Relaxed structures: F-43m BP(100) on R-3m NaScO2(10-14)

4 cells of BP(100) on 2 of NaScO2(10-14), with [01-1] along [1-210]; the film is strained by +1.1% and −1.4% in the plane and +0.1% along its normal. The learned potential PET-MAD placed the film on the substrate, for up to three pairs of terminations. DFT then relaxed up to 6 Å on each side of the interface, with the rest of the substrate held and the rest of the film rigid, and the same atoms of each slab alone.

The interface (40 B, 16 Na, 32 O, 40 P and 16 Sc atoms), relaxed in r2SCAN+rVV10:
144
Lattice="6.31 0 0 0 6.4756 0 0 0 53.76" pbc="T T F"
Na 1.578 2.211 7.241
Na 4.733 2.211 7.241
O 3.153 4.053 7.277
O 6.308 4.053 7.277
O 0.001 0.351 7.499
O 3.156 0.351 7.499
Sc 1.576 5.35 7.471
Sc 4.731 5.35 7.471
O 1.577 5.541 9.496
O 4.732 5.541 9.496
Sc 3.154 0.523 9.59
Sc 6.309 0.523 9.59
Na 3.154 3.714 9.628
Na 6.309 3.714 9.628
O 1.578 1.916 9.748
O 4.733 1.916 9.748
O 0 0.598 11.733
O 3.155 0.598 11.733
Sc 1.577 2.028 11.861
Sc 4.732 2.028 11.861
Na 1.577 5.265 11.861
Na 4.732 5.265 11.861
O 0 3.458 11.99
O 3.155 3.458 11.99
O 1.577 2.135 13.991
O 4.732 2.135 13.991
Na 0 0.327 14.12
Na 3.155 0.327 14.12
Sc 0 3.565 14.12
Sc 3.155 3.565 14.12
O 1.577 4.995 14.249
O 4.732 4.995 14.249
O 0 3.672 16.25
O 3.155 3.672 16.25
Na 1.577 1.864 16.379
Na 4.732 1.864 16.379
Sc 1.577 5.102 16.379
Sc 4.732 5.102 16.379
O 0 0.056 16.508
O 3.155 0.056 16.508
O 1.577 5.209 18.509
O 4.732 5.209 18.509
Sc 3.166 0.171 18.64
Sc 6.299 0.171 18.64
Na 3.159 3.396 18.631
Na 6.306 3.396 18.631
O 4.732 1.587 18.747
O 1.577 1.59 18.787
O 3.158 0.289 20.764
O 6.307 0.289 20.764
Na 1.577 4.931 20.787
Sc 1.577 1.704 20.868
Sc 4.732 1.74 20.934
Na 4.733 4.953 20.866
O 0.024 3.125 21.039
O 3.131 3.125 21.038
O 4.732 1.945 22.934
O 1.578 4.652 22.935
O 1.577 1.699 23.143
Na 0.073 0.033 23.187
Na 3.082 0.033 23.187
Sc 0.091 3.312 23.19
Sc 3.064 3.312 23.19
O 4.732 4.774 23.508
B 1.577 2.084 24.617
B 4.732 5.063 24.841
P 0.037 1.996 25.797
P 3.117 1.996 25.797
P 0.085 5.243 25.863
P 3.069 5.242 25.863
B 0.013 3.598 26.948
B 3.14 3.597 26.948
B 3.165 0.396 26.956
B 6.299 0.396 26.956
P 1.577 0.392 28.112
P 4.732 0.392 28.113
P 1.577 3.624 28.124
P 4.732 3.612 28.098
B 1.577 2.007 29.237
B 4.732 2.006 29.237
B 1.577 5.248 29.237
B 4.732 5.24 29.222
P 3.155 2.008 30.381
P 6.308 2.008 30.381
P 3.156 5.245 30.377
P 6.308 5.245 30.377
B 0 0.389 31.503
B 3.155 0.389 31.503
B 0 3.627 31.503
B 3.155 3.627 31.503
P 1.577 0.389 32.647
P 4.732 0.389 32.647
P 1.577 3.627 32.647
P 4.732 3.627 32.647
B 1.577 2.008 33.769
B 4.732 2.008 33.769
B 1.577 5.246 33.769
B 4.732 5.246 33.769
P 0 2.008 34.913
P 3.155 2.008 34.913
P 0 5.246 34.913
P 3.155 5.246 34.913
B 0 0.389 36.035
B 3.155 0.389 36.035
B 0 3.627 36.035
B 3.155 3.627 36.035
P 1.577 0.389 37.179
P 4.732 0.389 37.179
P 1.577 3.627 37.179
P 4.732 3.627 37.179
B 1.577 2.008 38.301
B 4.732 2.008 38.301
B 1.577 5.246 38.301
B 4.732 5.246 38.301
P 0 2.008 39.445
P 3.155 2.008 39.445
P 0 5.246 39.445
P 3.155 5.246 39.445
B 0 0.389 40.567
B 3.155 0.389 40.567
B 0 3.627 40.567
B 3.155 3.627 40.567
P 1.577 0.389 41.711
P 4.732 0.389 41.711
P 1.577 3.627 41.711
P 4.732 3.627 41.711
B 1.577 2.009 42.83
B 4.732 2.008 42.834
B 1.577 5.246 42.834
B 4.732 5.246 42.83
P 0.007 2.007 43.969
P 3.149 2.007 43.971
P 3.162 5.245 43.969
P 6.304 5.244 43.971
B 0.002 0.39 45.105
B 3.154 0.387 45.108
B 3.157 3.628 45.105
B 6.309 3.625 45.108
P 4.734 0.253 46.315
P 1.576 0.517 46.319
P 1.579 3.49 46.315
P 4.731 3.755 46.319
B 4.727 2.004 46.581
B 1.572 5.242 46.581

The strained slab of F-43m BP(100) alone (40 B and 40 P atoms), relaxed in r2SCAN+rVV10:
80
Lattice="6.31 0 0 0 6.4756 0 0 0 34.56" pbc="T T F"
B 1.58 2.318 6.798
B 4.735 5.556 6.798
P 3.324 2.317 6.985
P 6.146 2.317 6.986
P 0.169 5.555 6.986
P 2.991 5.555 6.987
B 0.001 0.698 8.211
B 3.156 0.698 8.211
B 0.001 3.936 8.211
B 3.156 3.936 8.211
P 1.578 0.698 9.349
P 4.733 0.698 9.349
P 1.578 3.936 9.349
P 4.733 3.936 9.348
B 1.578 2.317 10.474
B 4.734 2.317 10.474
B 1.579 5.555 10.475
B 4.733 5.555 10.474
P 0.001 2.317 11.617
P 3.156 2.317 11.617
P 0.001 5.554 11.617
P 3.156 5.554 11.617
B 0.001 0.698 12.741
B 3.156 0.698 12.741
B 0.001 3.936 12.741
B 3.156 3.936 12.741
P 1.578 0.698 13.885
P 4.733 0.698 13.885
P 1.578 3.936 13.885
P 4.733 3.936 13.885
B 1.578 2.317 15.008
B 4.733 2.317 15.008
B 1.578 5.554 15.008
B 4.733 5.554 15.008
P 0.001 2.317 16.151
P 3.156 2.317 16.151
P 0.001 5.554 16.151
P 3.156 5.554 16.151
B 0.001 0.698 17.274
B 3.156 0.698 17.274
B 0.001 3.936 17.274
B 3.156 3.936 17.274
P 1.578 0.698 18.417
P 4.733 0.698 18.417
P 1.578 3.936 18.417
P 4.733 3.936 18.417
B 1.578 2.317 19.54
B 4.733 2.317 19.54
B 1.578 5.554 19.54
B 4.733 5.554 19.54
P 0.001 2.317 20.683
P 3.156 2.317 20.683
P 0.001 5.554 20.683
P 3.156 5.554 20.683
B 0.001 0.698 21.806
B 3.156 0.698 21.806
B 0.001 3.936 21.806
B 3.156 3.936 21.806
P 1.578 0.698 22.95
P 4.733 0.698 22.95
P 1.578 3.936 22.95
P 4.733 3.936 22.95
B 1.579 2.317 24.068
B 4.733 2.317 24.072
B 1.578 5.554 24.072
B 4.734 5.555 24.068
P 0.008 2.316 25.207
P 3.151 2.315 25.209
P 3.163 5.554 25.207
P 6.306 5.553 25.209
B 0.003 0.699 26.343
B 3.155 0.696 26.346
B 0 3.934 26.346
B 3.158 3.937 26.343
P 4.735 0.561 27.554
P 1.577 0.826 27.558
P 1.58 3.799 27.554
P 4.732 4.064 27.558
B 4.729 2.312 27.819
B 1.573 5.55 27.819

The interface (40 B, 16 Na, 32 O, 40 P and 16 Sc atoms), relaxed in r2SCAN+rVV10:
144
Lattice="6.31 0 0 0 6.4756 0 0 0 56" pbc="T T F"
Na 1.578 2.211 7.405
Na 4.733 2.211 7.405
O 3.153 4.053 7.441
O 6.308 4.053 7.441
Sc 1.576 5.35 7.635
Sc 4.731 5.35 7.635
O 0.001 0.351 7.663
O 3.156 0.351 7.663
O 1.577 5.541 9.66
O 4.732 5.541 9.66
Sc 3.154 0.523 9.754
Sc 6.309 0.523 9.754
Na 3.154 3.714 9.791
Na 6.309 3.714 9.791
O 1.578 1.916 9.912
O 4.733 1.916 9.912
O 0 0.598 11.896
O 3.155 0.598 11.896
Sc 1.577 2.028 12.025
Sc 4.732 2.028 12.025
Na 1.577 5.265 12.025
Na 4.732 5.265 12.025
O 0 3.458 12.154
O 3.155 3.458 12.154
O 1.577 2.135 14.155
O 4.732 2.135 14.155
Na 0 0.327 14.284
Na 3.155 0.327 14.284
Sc 0 3.565 14.284
Sc 3.155 3.565 14.284
O 1.577 4.995 14.412
O 4.732 4.995 14.412
O 0 3.672 16.414
O 3.155 3.672 16.414
Na 1.577 1.864 16.543
Na 4.732 1.864 16.543
Sc 1.577 5.102 16.543
Sc 4.732 5.102 16.543
O 0 0.056 16.671
O 3.155 0.056 16.671
O 1.577 5.209 18.673
O 4.732 5.209 18.673
Sc 3.165 0.16 18.797
Sc 6.307 0.157 18.797
Na 3.167 3.398 18.809
Na 6.304 3.401 18.812
O 1.58 1.588 18.921
O 4.738 1.582 18.946
O 0.007 0.262 20.924
O 3.163 0.267 20.919
Sc 1.586 1.669 21.018
Sc 4.744 1.663 21.106
Na 1.597 4.942 21.09
Na 4.729 4.946 21.078
O 3.183 3.112 21.249
O 6.3 3.139 21.24
O 1.559 1.763 23.061
O 4.764 1.829 23.184
Sc 3.106 3.137 23.324
Sc 0.092 3.188 23.315
O 1.614 4.516 23.371
Na 0.11 0.024 23.546
Na 3.126 6.452 23.649
O 4.629 4.648 23.714
P 5.18 4.766 25.349
P 1.828 1.711 25.665
B 4.561 3.915 26.911
B 4.587 5.795 26.862
B 1.414 0.431 26.956
B 1.383 2.911 27
P 6.113 0.009 27.909
P 3.001 3.376 27.912
P 3.022 6.403 27.87
P 6.095 3.29 27.957
B 3.021 1.648 28.985
B 6.07 1.643 29.059
B 2.933 4.9 29.123
B 6.199 4.898 29.101
P 1.402 1.646 30.154
P 4.538 1.651 30.219
P 4.566 4.899 30.203
P 1.404 4.897 30.27
B 4.551 0.031 31.338
B 1.403 0.051 31.341
B 1.404 3.257 31.335
B 4.552 3.281 31.333
P 2.978 0.036 32.48
P 6.133 0.036 32.48
P 2.978 3.274 32.48
P 6.133 3.274 32.48
B 2.978 1.655 33.602
B 6.133 1.655 33.602
B 2.978 4.893 33.602
B 6.133 4.893 33.602
P 1.401 1.655 34.746
P 4.556 1.655 34.746
P 1.401 4.893 34.746
P 4.556 4.893 34.746
B 1.401 0.036 35.868
B 4.556 0.036 35.868
B 1.401 3.274 35.868
B 4.556 3.274 35.868
P 2.978 0.036 37.012
P 6.133 0.036 37.012
P 2.978 3.274 37.012
P 6.133 3.274 37.012
B 2.978 1.655 38.134
B 6.133 1.655 38.134
B 2.978 4.893 38.134
B 6.133 4.893 38.134
P 1.401 1.655 39.278
P 4.556 1.655 39.278
P 1.401 4.893 39.278
P 4.556 4.893 39.278
B 1.401 0.036 40.4
B 4.556 0.036 40.4
B 1.401 3.274 40.4
B 4.556 3.274 40.4
P 2.978 0.036 41.544
P 6.133 0.036 41.544
P 2.978 3.274 41.544
P 6.133 3.274 41.544
B 2.978 1.655 42.667
B 6.133 1.655 42.667
B 2.978 4.893 42.667
B 6.133 4.893 42.667
P 1.401 1.654 43.791
P 4.556 1.655 43.827
P 1.401 4.893 43.827
P 4.556 4.892 43.791
B 1.4 0.079 44.931
B 1.401 3.23 44.93
B 4.555 3.316 44.931
B 4.556 6.468 44.93
P 2.978 0.038 46.097
P 6.133 0.038 46.098
P 2.978 3.276 46.098
P 6.133 3.276 46.097
B 3.447 1.657 47.066
B 5.664 1.657 47.063
B 0.292 4.895 47.066
B 2.509 4.895 47.063
P 4.556 1.647 48.552
P 1.401 4.885 48.552

The strained slab of F-43m BP(100) alone (40 B and 40 P atoms), relaxed in r2SCAN+rVV10:
80
Lattice="6.31 0 0 0 6.4756 0 0 0 38.4" pbc="T T F"
P 0.994 1.761 7.748
P 4.149 4.998 7.748
B 1.563 0.591 9.069
B 1.563 2.93 9.069
B 4.718 3.829 9.069
B 4.718 6.168 9.069
P 6.309 0.072 10.096
P 3.154 0.21 10.096
P 3.154 3.31 10.096
P 6.309 3.448 10.096
B 6.289 1.76 11.207
B 3.133 4.998 11.207
B 3.218 1.76 11.288
B 0.063 4.998 11.289
P 1.588 1.76 12.368
P 4.764 1.76 12.42
P 1.609 4.998 12.421
P 4.743 4.998 12.368
B 4.754 0.132 13.519
B 1.599 0.15 13.519
B 1.599 3.37 13.519
B 4.754 3.388 13.519
P 0.021 0.141 14.662
P 3.176 0.141 14.662
P 0.021 3.379 14.662
P 3.176 3.379 14.662
B 0.021 1.76 15.784
B 3.176 1.76 15.784
B 0.021 4.998 15.784
B 3.176 4.998 15.784
P 1.599 1.76 16.928
P 4.754 1.76 16.928
P 1.599 4.998 16.928
P 4.754 4.998 16.928
B 1.599 0.141 18.051
B 4.754 0.141 18.051
B 1.599 3.379 18.051
B 4.754 3.379 18.051
P 0.021 0.141 19.194
P 3.176 0.141 19.194
P 0.021 3.379 19.194
P 3.176 3.379 19.194
B 0.021 1.76 20.317
B 3.176 1.76 20.317
B 0.021 4.998 20.317
B 3.176 4.998 20.317
P 1.599 1.76 21.46
P 4.754 1.76 21.46
P 1.599 4.998 21.46
P 4.754 4.998 21.46
B 1.599 0.141 22.583
B 4.754 0.141 22.583
B 1.599 3.379 22.583
B 4.754 3.379 22.583
P 0.021 0.141 23.727
P 3.176 0.141 23.727
P 0.021 3.379 23.727
P 3.176 3.379 23.727
B 0.021 1.76 24.849
B 3.176 1.76 24.849
B 0.021 4.998 24.849
B 3.176 4.998 24.849
P 1.599 1.759 25.974
P 4.754 1.76 26.01
P 1.599 4.998 26.01
P 4.754 4.997 25.974
B 4.754 0.097 27.112
B 1.598 0.184 27.113
B 1.599 3.335 27.112
B 4.753 3.422 27.113
P 0.021 0.143 28.28
P 3.176 0.143 28.279
P 0.021 3.381 28.279
P 3.176 3.381 28.28
B 3.645 1.762 29.249
B 5.862 1.763 29.245
B 0.49 5 29.249
B 2.707 5 29.245
P 4.754 1.752 30.734
P 1.599 4.99 30.734
